Computed properties of RbNa2CuO2 (I4/mmm)

This crystal was built from CsNa2CuO2 (I4/mmm; itself a constructed crystal) by replacing Cs by Rb.

How was it computed?
PBEsol: plane-wave DFT (Quantum ESPRESSO), gave the structure
HSE06: hybrid DFT (VASP), at the PBEsol geometry

Computing times, on virtual CPUs of a shared Intel Xeon server
Method | k-points | One run
PBEsol (Quantum ESPRESSO) | 7×7×7 | 3.4 min on 1 CPU
r2SCAN (VASP) | 7×7×7 | not given
LC-ωPBE (VASP) | 4×4×4 | not given
HSE06 (VASP) | 4×4×4 | not given
One run is the wall time to compute the 6-atom cell from scratch, at fixed geometry with those k-points, plus any analysis of its bands, orbitals and charges, which differs between methods.

For the thermal conductivity, force constants were fitted to randomly displaced supercells, with k-meshes of their own, for the phonons' Boltzmann equation with three-phonon, four-phonon and isotope scattering. The crystal is perfect, ordered and at its 0 K volume, and conduction and scattering by electrons are left out. With PBEsol, half of about 90 measured crystals came within a fifth and nine in ten within a factor of 1.7, not counting the softest and most anharmonic, for which no value is given. Heat that tunnels between modes is added, by Wigner's formula. Where vibrations are sensitive to thermal motion, as here, PBEsol has typically come out a sixth too low. A random alloy can conduct several times less than an ordered one, and tens of times less if its masses differ widely.

Where are the atoms?
The crystal is tetragonal (I4/mmm). Its primitive cell in extended XYZ format, in Å:
6
Lattice="-2.3081 2.3081 4.7421 2.3081 -2.3081 4.7421 2.3081 2.3081 -4.7421" pbc="T T T"
O 0 0 2.957
O 0 0 6.527
Na 0 2.308 2.371
Na 2.308 0 2.371
Cu 0 0 4.742
Rb 0 0 0

What is known of its stability?
At 0 K, PBEsol finds no imaginary vibration at the zone centre, though PBEsol in the program VASP finds a vibration that is very soft or unstable.

What does the calculation predict?
Band gap (eV): PBEsol gives 1.66, HSE06 gives 3.34
Formation energy (eV/atom): PBEsol gives −1.108
Volume per atom (Å³): PBEsol gives 16.84
Mean lattice thermal conductivity at 300 K (W/(m K)): PBEsol gives 1.62

In PBEsol the gap is indirect; the valence edge is mainly O p and Cu d. LC-ωPBE typically makes a semiconductor's gap 4.5 eV too wide. The hybrid LC-ωPBE in the program VASP disagrees on the band gap, giving 8.63 eV. GAM in the program VASP disagrees on the volume per atom, giving 18.43 Å³.